Relaxed structures: R-3m Ba3Nb2O8(0001) on P63/mmc MoTe2(0001)

1 cell of Ba3Nb2O8(0001) on 3 of MoTe2(0001), with [11-20] along [1-100]; the film is strained by +2.3% and +2.3% in the plane and −1.4% along its normal. The learned potential PET-MAD placed the film on the substrate, for up to three pairs of terminations. DFT then relaxed up to 6 Å on each side of the interface, with the rest of the substrate held and the rest of the film rigid, and the same atoms of each slab alone.

The interface (9 Ba, 12 Mo, 6 Nb, 24 O and 24 Te atoms), relaxed in r2SCAN+rVV10:
75
Lattice="0 6.1415 0 -5.3187 -3.0708 0 0 0 60.48" pbc="T T F"
Te -3.551 -2.047 6.537
Te -1.778 1.024 6.537
Te -0.005 4.094 6.537
Mo -1.78 -1.023 8.327
Mo -3.553 2.048 8.327
Mo -0.007 2.048 8.327
Te -3.552 -2.047 10.121
Te -1.779 1.024 10.121
Te -0.006 4.094 10.121
Te -1.773 -1.024 13.599
Te -3.546 2.047 13.599
Te 0 2.047 13.599
Mo -3.546 -2.047 15.394
Mo -1.773 1.024 15.394
Mo 0 4.094 15.394
Te -1.773 -1.024 17.189
Te -3.546 2.047 17.189
Te 0 2.047 17.189
Te -3.546 -2.047 20.718
Te -1.773 1.024 20.718
Te 0 4.094 20.718
Mo -1.773 -1.024 22.514
Mo -3.546 2.047 22.514
Mo 0 2.047 22.514
Te -3.546 -2.047 24.309
Te -1.773 1.024 24.309
Te 0 4.094 24.309
Te -5.313 -1.018 27.813
Te -1.768 -1.018 27.813
Te -3.54 2.054 27.814
Mo -3.541 -2.04 29.608
Mo -5.314 1.029 29.607
Mo -1.766 1.029 29.607
Te -1.757 -1.012 31.399
Te -3.54 2.042 31.398
Te -0.004 2.06 31.401
Ba -3.508 4.089 34.553
O -0.57 -0.188 34.845
O -3.462 0.575 35.091
O -1.321 2.725 35.254
Nb -1.75 0.969 35.675
O -3.658 3.824 36.931
Ba -0.017 4.247 37.111
O -1.657 0.573 37.479
Nb -3.574 4.014 38.756
O -4.443 -0.6 39.332
O -4.455 2.493 39.331
O -1.807 4.003 39.327
Ba -1.796 0.944 40.042
Ba -0.023 4.014 41.38
O -2.681 -0.607 42.09
O -0.01 0.95 42.089
O -2.695 2.485 42.09
Nb -3.568 4.013 42.684
O -0.027 4.016 43.923
Ba -1.794 0.944 44.22
O -3.57 4.012 44.517
Nb -0.023 4.014 45.756
O -3.58 0.932 46.347
O -0.909 2.493 46.351
O -0.897 5.542 46.352
Ba -3.569 4.015 47.062
Ba -1.796 0.943 48.4
O -4.468 -0.586 49.11
O -4.454 2.463 49.11
O -1.783 4.021 49.109
Nb -0.022 4.012 49.69
O -1.889 0.936 50.914
Ba -3.525 4.038 51.338
O -0.058 3.981 51.527
Nb -1.796 0.954 52.752
O -0.091 0.473 53.296
O -3.035 -0.268 53.386
O -2.218 2.651 53.363
Ba -0.017 4.027 53.936

The strained slab of R-3m Ba3Nb2O8(0001) alone (9 Ba, 6 Nb and 24 O atoms), relaxed in r2SCAN+rVV10:
39
Lattice="0 6.1415 0 -5.3187 -3.0708 0 0 0 33.6" pbc="T T F"
Ba -3.511 4.059 7.1
O -0.55 -0.213 7.461
O -3.457 0.505 7.707
O -1.347 2.694 7.815
Nb -1.747 0.94 8.27
O -3.623 3.837 9.492
Ba -0.029 4.201 9.692
O -1.625 0.587 10.076
Nb -3.568 3.998 11.322
O -4.436 -0.616 11.902
O -4.448 2.476 11.901
O -1.801 3.986 11.897
Ba -1.789 0.927 12.612
Ba -0.017 3.997 13.95
O -2.675 -0.624 14.66
O -0.004 0.934 14.659
O -2.689 2.468 14.659
Nb -3.562 3.996 15.254
O -0.021 3.999 16.493
Ba -1.788 0.927 16.79
O -3.563 3.995 17.087
Nb -0.017 3.997 18.326
O -3.574 0.915 18.917
O -0.903 2.476 18.921
O -0.891 5.525 18.922
Ba -3.562 3.998 19.631
Ba -1.79 0.926 20.97
O -4.462 -0.603 21.68
O -4.448 2.446 21.68
O -1.777 4.004 21.679
Nb -0.016 3.995 22.26
O -1.882 0.919 23.484
Ba -3.519 4.021 23.908
O -0.052 3.964 24.097
Nb -1.79 0.937 25.322
O -0.085 0.456 25.866
O -2.212 2.635 25.933
O -3.029 -0.285 25.956
Ba -0.011 4.011 26.506
